Relaxed structures from a DFT study of Mg on Ga's site at the intrinsic stacking fault on (111) in GaN (F-43m)

They can include metastable forms and reference structures, such as a clean host or a free molecule. Learned potentials proposed many of the starting structures, and made any amorphous part.

A guest at one site (Ga95MgN96, charge -1), relaxed in r2SCAN:
192
Lattice="9.543 -5.5097 0 0 11.0193 0 0 0 20.7713" pbc="T T T"
Ga 4.772 -2.755 0
Ga 7.954 -2.756 0.001
Ga 0 0 0.001
Ga 3.181 0 0.001
Ga 6.363 0 0
Ga 1.591 2.755 0.001
Ga 4.771 2.754 0.001
Ga 7.952 2.755 0
Ga 0 5.51 0
Ga 3.181 5.51 0
Ga 6.362 5.509 0
Ga 1.591 8.266 0.001
N 4.771 -2.755 1.947
N 7.953 -2.755 1.949
N 0 0 1.948
N 3.181 0 1.948
N 6.362 0 1.947
N 1.591 2.755 1.948
N 4.771 2.754 1.949
N 7.953 2.755 1.947
N 0 5.509 1.947
N 3.181 5.509 1.947
N 6.362 5.51 1.947
N 1.591 8.265 1.949
Ga 6.362 -3.673 2.599
Ga 1.591 -0.917 2.602
Ga 4.772 -0.918 2.6
Ga 7.952 -0.918 2.599
Ga 0.001 1.836 2.602
Ga 3.18 1.836 2.602
Ga 6.363 1.837 2.599
Ga 1.591 4.591 2.6
Ga 4.772 4.591 2.599
Ga 7.953 4.591 2.6
Ga 0.001 7.346 2.599
Ga 3.181 7.346 2.599
N 6.361 -3.672 4.542
N 1.591 -0.917 4.545
N 4.772 -0.918 4.543
N 7.951 -0.918 4.542
N 0.001 1.836 4.545
N 3.18 1.836 4.545
N 6.364 1.838 4.542
N 1.591 4.591 4.543
N 4.774 4.592 4.542
N 7.953 4.591 4.543
N 0.001 7.344 4.542
N 3.181 7.344 4.542
Ga 7.952 -4.59 5.198
Ga 6.361 -1.836 5.2
Ga 9.542 -1.837 5.198
Ga 1.591 0.918 5.212
Ga 4.773 0.92 5.198
Ga 7.953 0.918 5.199
Ga 3.183 3.673 5.198
Ga 6.363 3.674 5.2
Ga 1.591 6.427 5.2
Ga 4.772 6.428 5.199
Ga 0.001 9.181 5.198
Ga 3.181 9.181 5.198
N 7.946 -4.588 7.134
N 6.361 -1.836 7.143
N 9.537 -1.833 7.134
N 4.778 0.922 7.134
N 7.953 0.918 7.14
N 3.188 3.677 7.134
N 6.364 3.674 7.143
N 1.591 6.426 7.143
N 4.772 6.428 7.14
N 0 9.175 7.134
N 3.182 9.175 7.134
N 1.591 0.918 7.151
Ga 7.954 -2.756 7.798
Ga 3.192 -0.006 7.81
Ga 6.362 0.002 7.801
Ga 1.591 2.767 7.81
Ga 4.77 2.754 7.798
Ga 7.954 2.754 7.801
Ga -0.001 5.508 7.801
Ga 3.183 5.508 7.801
Ga 6.363 5.511 7.801
Ga 9.533 5.504 7.81
Ga 1.591 8.266 7.798
Ga 4.77 8.264 7.801
N 7.955 -2.756 9.742
N 3.257 -0.044 9.713
N 6.38 -0.003 9.743
N 9.537 0.017 9.743
N 7.941 2.741 9.743
N 1.591 2.842 9.713
N 4.77 2.754 9.742
N 3.187 5.526 9.743
N 6.345 5.506 9.743
N 9.468 5.466 9.713
N 1.591 8.267 9.742
N 4.783 8.251 9.743
Ga 3.193 -1.827 10.379
Ga 6.366 -1.839 10.384
Mg 1.591 0.918 10.373
Ga 4.769 0.903 10.379
Ga 7.953 0.918 10.391
Ga 0.015 3.678 10.379
Ga 3.167 3.678 10.379
Ga 6.358 3.671 10.384
Ga 9.532 3.683 10.379
Ga 1.591 6.432 10.384
Ga 4.772 6.428 10.391
Ga 7.956 6.413 10.379
N 3.184 -1.838 12.339
N 6.363 -1.837 12.337
N 4.775 0.916 12.339
N 7.953 0.918 12.343
N 0.001 3.676 12.339
N 3.181 3.676 12.339
N 6.361 3.672 12.337
N 9.54 3.672 12.339
N 1.591 6.429 12.337
N 4.772 6.428 12.343
N 7.95 6.426 12.339
N 1.591 0.918 12.415
Ga 4.771 -2.753 12.976
Ga 7.957 -2.757 12.97
Ga 0.014 0.008 12.98
Ga 3.167 0.008 12.98
Ga 6.36 0 12.976
Ga 1.591 2.738 12.98
Ga 4.768 2.752 12.97
Ga 7.954 2.757 12.976
Ga 0.002 5.507 12.976
Ga 3.18 5.507 12.976
Ga 6.365 5.509 12.976
Ga 1.591 8.269 12.97
N 4.775 -2.756 14.934
N 7.954 -2.756 14.931
N 3.191 -0.006 14.948
N 6.364 -0.002 14.934
N 1.591 2.765 14.948
N 4.77 2.754 14.931
N 7.95 2.754 14.934
N 0.001 5.512 14.934
N 3.18 5.512 14.934
N 6.36 5.507 14.934
N 9.534 5.504 14.948
N 1.591 8.266 14.931
Ga 6.365 -3.675 15.572
Ga 1.591 -0.915 15.574
Ga 4.775 -0.92 15.579
Ga 7.955 -0.92 15.572
Ga 0.003 1.835 15.574
Ga 3.178 1.835 15.574
Ga 6.36 1.835 15.572
Ga 1.591 4.594 15.579
Ga 4.769 4.59 15.572
Ga 7.95 4.59 15.579
Ga 0 7.349 15.572
Ga 3.181 7.349 15.572
N 6.363 -3.674 17.528
N 1.591 -0.919 17.532
N 4.775 -0.92 17.534
N 7.954 -0.919 17.528
N 0 1.837 17.532
N 3.182 1.837 17.532
N 6.361 1.835 17.528
N 1.591 4.595 17.534
N 4.77 4.591 17.528
N 7.949 4.589 17.534
N 0 7.347 17.528
N 3.182 7.347 17.528
Ga 7.953 -4.592 18.173
Ga 3.182 -1.836 18.173
Ga 6.365 -1.838 18.174
Ga 1.591 0.918 18.173
Ga 4.771 0.917 18.173
Ga 7.953 0.918 18.17
Ga 0.001 3.673 18.173
Ga 3.18 3.673 18.173
Ga 6.36 3.672 18.174
Ga 1.591 6.431 18.174
Ga 4.772 6.428 18.17
Ga 0 9.184 18.173
N 7.953 -4.592 20.125
N 3.182 -1.837 20.125
N 6.364 -1.838 20.125
N 1.591 0.918 20.125
N 4.772 0.918 20.125
N 7.953 0.918 20.122
N 0 3.673 20.125
N 3.181 3.673 20.125
N 6.361 3.672 20.125
N 1.591 6.43 20.125
N 4.772 6.428 20.122
N 0 9.183 20.125

A guest at one site (Ga95MgN96, charge -1), relaxed in r2SCAN:
192
Lattice="9.543 -5.5097 0 0 11.0193 0 0 0 20.7713" pbc="T T T"
Ga 4.77 -2.754 0.001
Ga 7.953 -2.755 0.002
Ga 0 0 0.003
Ga 3.181 0 0.002
Ga 6.362 0 0.005
Ga 1.591 2.754 0.002
Ga 4.774 2.756 0.001
Ga 7.953 2.755 0.002
Ga 0 5.507 0.001
Ga 3.181 5.51 0.005
Ga 6.363 5.509 0.002
Ga 1.591 8.265 0.002
N 4.768 -2.752 1.944
N 7.953 -2.756 1.945
N 0 0 1.946
N 3.181 0 1.945
N 1.591 2.754 1.945
N 4.776 2.757 1.944
N 7.954 2.755 1.945
N 0 5.504 1.944
N 6.363 5.51 1.945
N 1.59 8.265 1.945
N 6.362 0 1.95
N 3.181 5.51 1.95
Ga 6.359 -3.671 2.597
Ga 1.59 -0.918 2.606
Ga 4.77 -0.917 2.604
Ga 7.953 -0.921 2.604
Ga 0 1.835 2.606
Ga 3.185 1.838 2.597
Ga 6.365 1.838 2.604
Ga 1.591 4.589 2.604
Ga 4.774 4.592 2.604
Ga 7.954 4.592 2.606
Ga 0 7.342 2.597
Ga 3.179 7.348 2.604
N 6.351 -3.667 4.531
N 1.589 -0.918 4.543
N 4.769 -0.915 4.547
N 7.952 -0.923 4.547
N 0 1.835 4.543
N 3.193 1.843 4.531
N 6.367 1.838 4.547
N 1.592 4.587 4.547
N 4.775 4.594 4.547
N 7.955 4.592 4.543
N 0 7.333 4.531
N 3.177 7.347 4.547
Ga 7.944 -4.586 5.211
Ga 3.175 -1.833 5.204
Ga 6.358 -1.838 5.201
Ga 1.6 0.924 5.211
Ga 4.773 0.923 5.201
Ga 7.957 0.915 5.201
Ga 0 3.665 5.204
Ga 3.186 3.671 5.201
Ga 6.369 3.677 5.204
Ga 1.587 6.425 5.201
Ga 4.771 6.432 5.201
Ga 0 9.172 5.211
N 7.885 -4.552 7.118
N 3.179 -1.835 7.148
N 6.35 -1.825 7.146
N 4.788 0.923 7.146
N 7.949 0.902 7.146
N 1.659 0.957 7.118
N 0 3.67 7.148
N 3.194 3.685 7.146
N 6.365 3.674 7.149
N 1.595 6.411 7.146
N 4.756 6.433 7.146
N 0.001 9.105 7.118
Ga 4.767 -2.752 7.791
Ga 7.941 -2.767 7.784
Mg 0 0 7.798
Ga 3.177 0.016 7.784
Ga 6.362 0 7.794
Ga 1.603 2.743 7.784
Ga 4.777 2.758 7.791
Ga 7.969 2.75 7.784
Ga 0 5.503 7.791
Ga 3.181 5.51 7.794
Ga 6.367 5.526 7.784
Ga 1.575 8.26 7.784
N 4.771 -2.755 9.745
N 7.95 -2.754 9.744
N 3.184 0.002 9.744
N 6.362 0 9.747
N 1.594 2.756 9.744
N 4.773 2.755 9.745
N 7.953 2.751 9.744
N 0 5.509 9.745
N 3.181 5.51 9.747
N 6.36 5.511 9.744
N 1.591 8.261 9.744
N 0 0 9.834
Ga 7.965 -4.598 10.39
Ga 3.177 -1.834 10.379
Ga 6.364 -1.838 10.383
Ga 1.579 0.912 10.39
Ga 4.77 0.917 10.384
Ga 7.953 0.92 10.383
Ga 0 3.668 10.379
Ga 3.18 3.671 10.384
Ga 6.367 3.676 10.379
Ga 1.59 6.43 10.383
Ga 4.774 6.427 10.383
Ga 0 9.196 10.39
N 3.18 -1.836 12.338
N 6.361 -1.835 12.339
N 4.774 0.919 12.339
N 7.953 0.916 12.339
N 0 3.672 12.338
N 3.183 3.674 12.339
N 6.363 3.673 12.338
N 1.591 6.426 12.339
N 4.77 6.429 12.339
N 7.943 -4.586 12.355
N 1.601 0.924 12.354
N 0 9.171 12.355
Ga 4.77 -2.754 12.975
Ga 7.951 -2.754 12.98
Ga 0 0 12.964
Ga 3.183 0.001 12.98
Ga 6.362 0 12.976
Ga 1.593 2.755 12.98
Ga 4.773 2.755 12.975
Ga 7.953 2.753 12.98
Ga 0 5.508 12.975
Ga 3.181 5.51 12.976
Ga 6.361 5.511 12.98
Ga 1.591 8.263 12.98
N 4.773 -2.755 14.932
N 7.953 -2.752 14.935
N 0 0 14.929
N 3.184 -0.001 14.935
N 6.362 0 14.932
N 1.591 2.757 14.935
N 4.771 2.754 14.932
N 7.951 2.753 14.935
N 0 5.51 14.932
N 3.181 5.509 14.932
N 6.36 5.508 14.935
N 1.593 8.263 14.935
Ga 6.363 -3.674 15.576
Ga 1.59 -0.918 15.573
Ga 4.773 -0.919 15.577
Ga 7.953 -0.917 15.577
Ga 0 1.835 15.573
Ga 3.181 1.836 15.576
Ga 6.361 1.836 15.577
Ga 1.591 4.592 15.577
Ga 4.771 4.59 15.577
Ga 7.954 4.592 15.573
Ga 0 7.347 15.576
Ga 3.183 7.346 15.577
N 6.362 -3.673 17.528
N 1.591 -0.918 17.526
N 4.773 -0.919 17.528
N 7.953 -0.918 17.528
N 0 1.836 17.526
N 3.182 1.836 17.528
N 6.362 1.836 17.528
N 1.591 4.592 17.528
N 4.771 4.591 17.528
N 7.953 4.591 17.526
N 0 7.346 17.528
N 3.182 7.346 17.528
Ga 7.953 -4.592 18.174
Ga 3.181 -1.836 18.173
Ga 6.363 -1.837 18.175
Ga 1.591 0.918 18.174
Ga 4.772 0.918 18.175
Ga 7.953 0.918 18.175
Ga 0 3.672 18.173
Ga 3.181 3.673 18.175
Ga 6.363 3.673 18.173
Ga 1.591 6.428 18.175
Ga 4.772 6.427 18.175
Ga 0 9.183 18.174
N 7.953 -4.592 20.121
N 3.18 -1.836 20.12
N 6.362 -1.836 20.123
N 1.591 0.918 20.121
N 4.772 0.918 20.123
N 7.953 0.918 20.123
N 0 3.672 20.12
N 3.182 3.673 20.123
N 6.363 3.674 20.12
N 1.591 6.427 20.123
N 4.772 6.428 20.123
N 0 9.183 20.121

A guest at one site (Ga95MgN96, charge -1), relaxed in r2SCAN:
192
Lattice="9.543 -5.5097 0 0 11.0193 0 0 0 20.7713" pbc="T T T"
Ga 4.775 -2.757 0
Ga 7.954 -2.755 0
Ga 0.001 0 0
Ga 3.181 -0.001 0
Ga 1.59 2.755 0
Ga 4.769 2.753 0
Ga 7.953 2.756 0
Ga 0.001 5.513 0
Ga 6.363 5.508 0
Ga 1.592 8.265 0
N 6.363 0 1.948
N 3.182 5.509 1.948
N 4.774 -2.756 1.951
N 7.953 -2.755 1.951
N 0.001 0 1.952
N 3.182 -0.001 1.951
N 1.591 2.755 1.951
N 4.771 2.754 1.951
N 7.953 2.755 1.951
N 0.001 5.511 1.951
N 6.363 5.509 1.951
N 1.591 8.264 1.951
Ga 6.364 -3.674 2.599
Ga 1.591 -0.918 2.598
Ga 4.773 -0.919 2.597
Ga 7.953 -0.918 2.597
Ga 0.001 1.836 2.598
Ga 3.181 1.836 2.599
Ga 6.362 1.836 2.597
Ga 1.591 4.592 2.597
Ga 4.772 4.591 2.597
Ga 7.953 4.591 2.598
Ga 0.001 7.347 2.599
Ga 3.182 7.346 2.597
N 6.363 -3.674 4.546
N 1.591 -0.919 4.546
N 4.773 -0.918 4.544
N 7.953 -0.918 4.544
N 0.001 1.836 4.546
N 3.181 1.836 4.546
N 6.363 1.836 4.544
N 1.592 4.591 4.544
N 4.772 4.591 4.544
N 7.953 4.591 4.546
N 0.001 7.347 4.546
N 3.182 7.346 4.544
Ga 7.954 -4.592 5.199
Ga 3.182 -1.837 5.195
Ga 6.362 -1.837 5.196
Ga 1.59 0.917 5.199
Ga 4.772 0.918 5.196
Ga 7.953 0.918 5.196
Ga 0.001 3.674 5.195
Ga 3.182 3.673 5.196
Ga 6.362 3.673 5.195
Ga 1.591 6.428 5.196
Ga 4.772 6.428 5.196
Ga 0.001 9.184 5.199
N 7.954 -4.592 7.142
N 3.183 -1.838 7.137
N 6.361 -1.836 7.139
N 1.59 0.918 7.142
N 4.773 0.919 7.139
N 7.953 0.917 7.139
N 0.001 3.675 7.137
N 3.183 3.673 7.139
N 6.361 3.672 7.137
N 1.591 6.426 7.139
N 4.771 6.428 7.139
N 0.001 9.183 7.142
Ga 4.772 -2.755 7.798
Ga 7.953 -2.754 7.795
Ga 0.001 0 7.811
Ga 3.183 -0.001 7.795
Ga 6.363 0 7.797
Ga 1.591 2.756 7.795
Ga 4.772 2.754 7.798
Ga 7.952 2.754 7.795
Ga 0.001 5.51 7.798
Ga 3.182 5.509 7.797
Ga 6.362 5.508 7.795
Ga 1.592 8.264 7.795
N 4.774 -2.756 9.739
N 7.953 -2.747 9.73
N 0.001 0 9.748
N 3.188 -0.004 9.73
N 6.362 0 9.737
N 1.591 2.763 9.73
N 4.77 2.753 9.739
N 7.946 2.751 9.729
N 0 5.512 9.739
N 3.182 5.51 9.737
N 6.356 5.505 9.729
N 1.598 8.26 9.73
Ga 7.943 -4.586 10.404
Ga 3.18 -1.836 10.392
Ga 6.364 -1.836 10.395
Ga 1.602 0.924 10.404
Ga 4.771 0.916 10.395
Ga 7.952 0.919 10.395
Ga 0 3.672 10.392
Ga 3.18 3.673 10.395
Ga 6.364 3.673 10.392
Ga 1.592 6.429 10.395
Ga 4.773 6.426 10.395
Ga 0.001 9.17 10.404
N 7.878 -4.548 12.307
N 3.181 -1.837 12.336
N 6.352 -1.824 12.338
N 4.789 0.921 12.338
N 7.947 0.902 12.338
N 1.667 0.962 12.307
N 0.001 3.672 12.336
N 3.193 3.686 12.338
N 6.363 3.673 12.336
N 1.597 6.412 12.338
N 4.755 6.43 12.338
N 0 9.096 12.308
Ga 4.769 -2.753 12.977
Ga 7.944 -2.765 12.972
Mg 0.001 0 12.966
Ga 3.178 0.013 12.972
Ga 6.362 0 12.984
Ga 1.601 2.745 12.972
Ga 4.775 2.756 12.977
Ga 7.966 2.751 12.972
Ga 0.001 5.506 12.977
Ga 3.182 5.509 12.984
Ga 6.366 5.522 12.972
Ga 1.578 8.26 12.972
N 4.774 -2.756 14.933
N 7.954 -2.752 14.934
N 3.184 -0.003 14.934
N 6.363 0 14.939
N 1.59 2.758 14.934
N 4.77 2.753 14.933
N 7.949 2.754 14.934
N 0.001 5.511 14.933
N 3.182 5.509 14.938
N 6.36 5.507 14.934
N 1.595 8.263 14.934
N 0 0 15.011
Ga 6.367 -3.676 15.57
Ga 1.577 -0.91 15.58
Ga 4.769 -0.919 15.574
Ga 7.955 -0.921 15.574
Ga 0.001 1.82 15.58
Ga 3.177 1.834 15.57
Ga 6.364 1.839 15.574
Ga 1.589 4.589 15.574
Ga 4.775 4.591 15.574
Ga 7.967 4.599 15.58
Ga 3.181 7.349 15.574
Ga 0.001 7.352 15.571
N 6.364 -3.674 17.53
N 1.6 -0.924 17.547
N 4.774 -0.921 17.532
N 7.954 -0.916 17.532
N 0.001 1.847 17.547
N 3.18 1.835 17.53
N 6.36 1.836 17.532
N 1.59 4.594 17.532
N 4.77 4.589 17.532
N 7.944 4.586 17.547
N 0.001 7.348 17.53
N 3.185 7.345 17.532
Ga 7.956 -4.593 18.172
Ga 3.185 -1.839 18.177
Ga 6.365 -1.838 18.17
Ga 1.588 0.916 18.172
Ga 4.77 0.916 18.17
Ga 7.953 0.921 18.17
Ga 0.001 3.676 18.177
Ga 3.179 3.672 18.17
Ga 6.359 3.671 18.177
Ga 1.591 6.431 18.17
Ga 4.774 6.426 18.17
Ga 0.001 9.186 18.172
N 7.953 -4.591 20.13
N 3.185 -1.839 20.132
N 6.364 -1.837 20.126
N 1.592 0.918 20.13
N 4.771 0.917 20.126
N 7.953 0.92 20.126
N 0.001 3.677 20.132
N 3.18 3.672 20.126
N 6.359 3.671 20.132
N 1.591 6.429 20.126
N 4.773 6.427 20.126
N 0.001 9.182 20.13
Ga 6.363 0 20.768
Ga 3.182 5.509 20.768

A guest at one site (Ga95MgN96, charge -1), relaxed in r2SCAN:
192
Lattice="9.543 -5.5097 0 0 11.0193 0 0 0 20.7713" pbc="T T T"
Ga 4.769 -2.753 0.007
Ga 7.949 -2.752 0
Ga 0.002 0.001 0.008
Ga 3.18 0.001 0.008
Ga 6.36 0.002 0.007
Ga 1.591 2.754 0.008
Ga 4.775 2.758 0
Ga 7.955 2.757 0.007
Ga 0 5.507 0.007
Ga 3.181 5.507 0.006
Ga 6.365 5.512 0.006
Ga 1.591 8.261 0
N 4.767 -2.753 1.95
N 7.941 -2.748 1.933
N 0.002 0.001 1.946
N 3.18 0.001 1.946
N 6.359 0.004 1.95
N 1.591 2.754 1.946
N 4.783 2.762 1.933
N 7.957 2.757 1.95
N -0.001 5.506 1.95
N 3.182 5.506 1.95
N 6.365 5.513 1.95
N 1.591 8.252 1.933
Ga 6.361 -3.668 2.604
Ga 9.534 -3.667 2.614
Ga 4.765 -0.914 2.606
Ga 7.948 -0.919 2.604
Ga 3.191 1.843 2.614
Ga 6.363 1.842 2.604
Ga 1.591 4.584 2.606
Ga 4.776 4.59 2.604
Ga 7.959 4.596 2.606
Ga 0.004 7.344 2.604
Ga 3.178 7.344 2.604
Ga 1.591 10.091 2.614
N 9.476 -3.634 4.52
N 7.941 -0.906 4.549
N 6.378 1.842 4.549
N 9.539 1.821 4.549
N 3.249 1.876 4.52
N 4.783 4.604 4.549
N 3.185 7.331 4.549
N 6.346 7.351 4.549
N 1.591 10.024 4.52
N 4.77 -0.917 4.551
N 1.591 4.59 4.551
N 7.954 4.593 4.551
Ga 7.958 -4.576 5.185
Ga 6.358 -1.833 5.193
Ga 9.533 -1.848 5.185
Mg 1.591 0.919 5.199
Ga 4.767 0.934 5.185
Ga 7.953 0.919 5.196
Ga 3.192 3.662 5.185
Ga 6.367 3.676 5.193
Ga 1.591 6.423 5.193
Ga 4.772 6.429 5.196
Ga 0.016 9.18 5.185
Ga 3.166 9.18 5.185
N 3.184 -1.837 7.148
N 6.363 -1.837 7.149
N 4.774 0.917 7.148
N 0.001 3.677 7.148
N 3.181 3.677 7.148
N 6.361 3.673 7.149
N 9.541 3.673 7.148
N 1.591 6.43 7.149
N 7.951 6.427 7.148
N 1.591 0.919 7.238
N 7.953 0.919 7.151
N 4.772 6.429 7.151
Ga 4.77 -2.752 7.789
Ga 7.957 -2.757 7.788
Ga 0.012 0.007 7.797
Ga 3.17 0.007 7.797
Ga 6.36 0.001 7.789
Ga 1.591 2.742 7.797
Ga 4.767 2.753 7.788
Ga 7.955 2.758 7.789
Ga 0.001 5.508 7.789
Ga 3.181 5.508 7.789
Ga 6.365 5.511 7.789
Ga 1.591 8.27 7.788
N 4.773 -2.755 9.745
N 7.953 -2.754 9.745
N 6.364 0 9.745
N 4.771 2.755 9.745
N 7.951 2.754 9.745
N 0 5.512 9.745
N 3.181 5.512 9.745
N 6.36 5.51 9.745
N 1.591 8.266 9.745
N 3.191 -0.005 9.761
N 1.591 2.767 9.761
N 9.533 5.505 9.761
Ga 3.183 -1.837 10.388
Ga 6.363 -1.836 10.383
Ga 1.591 0.919 10.372
Ga 4.773 0.918 10.388
Ga 7.953 0.919 10.383
Ga 0 3.676 10.388
Ga 3.181 3.676 10.388
Ga 6.361 3.673 10.383
Ga 9.541 3.673 10.388
Ga 1.591 6.43 10.383
Ga 4.772 6.429 10.383
Ga 7.951 6.428 10.388
N 7.95 -4.589 12.341
N 6.361 -1.836 12.337
N 9.541 -1.835 12.341
N 1.591 0.919 12.334
N 4.774 0.92 12.341
N 7.953 0.919 12.337
N 3.183 3.675 12.341
N 6.363 3.674 12.337
N 1.591 6.428 12.337
N 4.771 6.429 12.337
N 0 9.181 12.341
N 3.181 9.181 12.341
Ga 4.772 -2.755 12.979
Ga 7.951 -2.754 12.98
Ga 0.001 0.001 12.974
Ga 3.18 0.001 12.975
Ga 6.363 0.001 12.979
Ga 1.591 2.754 12.974
Ga 4.773 2.756 12.98
Ga 7.952 2.755 12.979
Ga 0 5.511 12.979
Ga 3.181 5.511 12.979
Ga 6.361 5.51 12.979
Ga 1.591 8.264 12.98
N 4.772 -2.755 14.931
N 7.952 -2.754 14.932
N 0 0.001 14.928
N 3.181 0.001 14.928
N 6.363 0 14.931
N 1.59 2.755 14.928
N 4.772 2.756 14.932
N 7.952 2.755 14.931
N 0 5.511 14.931
N 3.181 5.511 14.931
N 6.361 5.51 14.931
N 1.59 8.264 14.932
Ga 6.362 -3.673 15.579
Ga 1.591 -0.917 15.576
Ga 4.771 -0.917 15.576
Ga 7.953 -0.917 15.579
Ga 0.001 1.837 15.576
Ga 3.181 1.837 15.576
Ga 6.362 1.837 15.579
Ga 1.591 4.591 15.576
Ga 4.771 4.592 15.579
Ga 7.953 4.592 15.576
Ga 0 7.347 15.579
Ga 3.181 7.347 15.579
N 6.362 -3.672 17.526
N 1.591 -0.917 17.524
N 4.77 -0.917 17.523
N 7.952 -0.917 17.526
N 0 1.837 17.524
N 3.181 1.837 17.524
N 6.363 1.837 17.526
N 1.591 4.591 17.523
N 4.772 4.592 17.526
N 7.954 4.593 17.523
N 0 7.346 17.526
N 3.181 7.346 17.526
Ga 7.953 -4.591 18.176
Ga 3.181 -1.835 18.176
Ga 6.36 -1.835 18.176
Ga 1.591 0.919 18.177
Ga 4.771 0.919 18.176
Ga 7.953 0.919 18.179
Ga 0 3.673 18.176
Ga 3.181 3.673 18.176
Ga 6.364 3.675 18.175
Ga 1.591 6.426 18.176
Ga 4.772 6.429 18.179
Ga 0 9.184 18.176
N 7.953 -4.59 20.119
N 3.18 -1.836 20.119
N 6.358 -1.833 20.118
N 1.591 0.919 20.12
N 4.771 0.919 20.119
N 7.953 0.919 20.124
N 0 3.673 20.119
N 3.181 3.673 20.119
N 6.367 3.676 20.118
N 1.591 6.423 20.118
N 4.772 6.429 20.124
N 0.001 9.184 20.119

A guest at one site (Ga95MgN96, charge -1), relaxed in r2SCAN:
192
Lattice="9.543 -5.5097 0 0 11.0193 0 0 0 20.7713" pbc="T T T"
Ga 0.013 0.008 0.005
Ga 3.169 0.008 0.005
Ga 1.591 2.74 0.005
N 4.775 -2.755 1.954
N 7.955 -2.756 1.952
N 3.191 -0.005 1.971
N 6.365 -0.002 1.954
N 1.591 2.767 1.971
N 4.77 2.754 1.952
N 7.95 2.754 1.954
N 0.001 5.513 1.954
N 3.181 5.513 1.954
N 6.36 5.508 1.954
N 9.533 5.504 1.971
N 1.591 8.267 1.952
Ga 6.365 -3.674 2.592
Ga 1.591 -0.914 2.595
Ga 4.776 -0.92 2.6
Ga 7.956 -0.919 2.592
Ga 0.004 1.835 2.595
Ga 3.178 1.835 2.595
Ga 6.36 1.835 2.592
Ga 1.591 4.596 2.6
Ga 4.769 4.591 2.592
Ga 7.949 4.589 2.6
Ga 0 7.349 2.592
Ga 3.182 7.349 2.592
N 6.364 -3.674 4.548
N 7.954 -0.918 4.548
N 6.361 1.836 4.548
N 4.771 4.591 4.548
N 0 7.348 4.548
N 3.182 7.348 4.548
N 1.591 -0.919 4.553
N 4.776 -0.92 4.555
N 0 1.837 4.553
N 3.182 1.837 4.553
N 1.591 4.596 4.555
N 7.949 4.589 4.555
Ga 7.953 -4.592 5.193
Ga 3.182 -1.835 5.193
Ga 6.365 -1.838 5.194
Ga 1.591 0.919 5.193
Ga 4.772 0.918 5.193
Ga 7.953 0.919 5.19
Ga 0.002 3.674 5.193
Ga 3.18 3.674 5.193
Ga 6.36 3.672 5.194
Ga 1.591 6.432 5.194
Ga 4.772 6.428 5.19
Ga 0 9.184 5.193
N 7.953 -4.591 7.144
N 3.182 -1.836 7.145
N 6.364 -1.837 7.145
N 1.591 0.919 7.145
N 4.772 0.918 7.145
N 7.953 0.919 7.142
N 0.001 3.674 7.144
N 3.182 3.674 7.145
N 6.361 3.673 7.145
N 1.591 6.43 7.145
N 4.772 6.428 7.142
N 0 9.183 7.145
Ga 4.772 -2.755 7.792
Ga 7.954 -2.755 7.794
Ga 0 0 7.793
Ga 3.182 0 7.793
Ga 6.363 0 7.792
Ga 1.591 2.755 7.793
Ga 4.771 2.755 7.794
Ga 7.953 2.755 7.792
Ga 0 5.51 7.792
Ga 3.182 5.51 7.792
Ga 6.362 5.51 7.792
Ga 1.591 8.266 7.794
N 4.772 -2.755 9.737
N 7.953 -2.754 9.739
N 0.001 0 9.738
N 3.181 0 9.738
N 6.363 0.001 9.737
N 1.591 2.755 9.738
N 4.772 2.755 9.739
N 7.953 2.754 9.737
N 0 5.51 9.737
N 3.182 5.51 9.737
N 6.362 5.511 9.737
N 1.591 8.264 9.739
Ga 7.953 -4.591 10.389
Ga 3.182 -1.836 10.389
Ga 6.361 -1.835 10.388
Ga 1.591 0.919 10.39
Ga 4.772 0.918 10.389
Ga 7.953 0.919 10.39
Ga 0.001 3.673 10.389
Ga 3.181 3.673 10.389
Ga 6.364 3.674 10.388
Ga 1.591 6.427 10.388
Ga 4.772 6.428 10.39
Ga 0 9.183 10.389
N 7.953 -4.591 12.33
N 3.181 -1.836 12.33
N 6.358 -1.834 12.329
N 1.591 0.919 12.331
N 4.772 0.919 12.33
N 7.953 0.919 12.334
N 0 3.673 12.33
N 3.182 3.673 12.33
N 6.367 3.676 12.329
N 1.591 6.423 12.329
N 4.772 6.428 12.334
N 0.001 9.183 12.33
Ga 4.77 -2.753 12.986
Ga 7.949 -2.753 12.98
Ga 0.002 0.001 12.988
Ga 3.18 0.001 12.988
Ga 6.36 0.001 12.986
Ga 1.591 2.754 12.988
Ga 4.776 2.757 12.98
Ga 7.955 2.756 12.986
Ga 0.001 5.507 12.986
Ga 3.181 5.507 12.986
Ga 6.365 5.511 12.986
Ga 1.591 8.261 12.98
N 4.768 -2.753 14.929
N 7.942 -2.748 14.913
N 0.002 0.001 14.925
N 3.18 0.001 14.925
N 6.359 0.003 14.929
N 1.591 2.753 14.925
N 4.783 2.762 14.913
N 7.957 2.756 14.929
N -0.001 5.506 14.929
N 3.183 5.506 14.929
N 6.366 5.513 14.929
N 1.591 8.252 14.913
Ga 6.362 -3.668 15.584
Ga 9.534 -3.667 15.593
Ga 4.766 -0.914 15.585
Ga 7.949 -0.92 15.584
Ga 3.191 1.842 15.593
Ga 6.363 1.841 15.584
Ga 1.591 4.584 15.585
Ga 4.776 4.59 15.584
Ga 7.959 4.595 15.585
Ga 0.004 7.344 15.584
Ga 3.178 7.344 15.584
Ga 1.591 10.09 15.593
N 9.476 -3.634 17.499
N 4.771 -0.917 17.53
N 7.941 -0.907 17.529
N 6.378 1.841 17.529
N 9.539 1.821 17.528
N 3.249 1.876 17.499
N 1.591 4.59 17.53
N 4.783 4.603 17.528
N 7.954 4.592 17.53
N 3.186 7.331 17.528
N 6.347 7.351 17.528
N 1.591 10.023 17.499
Ga 7.958 -4.577 18.165
Ga 6.358 -1.834 18.172
Ga 9.534 -1.848 18.165
Mg 1.591 0.919 18.177
Ga 4.767 0.933 18.165
Ga 7.953 0.918 18.175
Ga 3.192 3.662 18.165
Ga 6.367 3.676 18.172
Ga 1.591 6.423 18.172
Ga 4.772 6.428 18.176
Ga 0.015 9.18 18.165
Ga 3.167 9.18 18.165
N 3.185 -1.837 20.128
N 6.364 -1.837 20.127
N 4.774 0.916 20.128
N 7.953 0.919 20.13
N 0.001 3.676 20.128
N 3.18 3.676 20.128
N 6.361 3.672 20.127
N 9.54 3.673 20.128
N 1.591 6.43 20.127
N 4.772 6.428 20.13
N 7.951 6.426 20.128
N 1.591 0.919 20.214
Ga 4.771 -2.752 20.767
Ga 7.958 -2.757 20.764
Ga 6.36 0 20.767
Ga 4.767 2.752 20.764
Ga 7.954 2.757 20.767
Ga 0.002 5.508 20.767
Ga 3.18 5.508 20.767
Ga 6.365 5.51 20.767
Ga 1.591 8.27 20.764
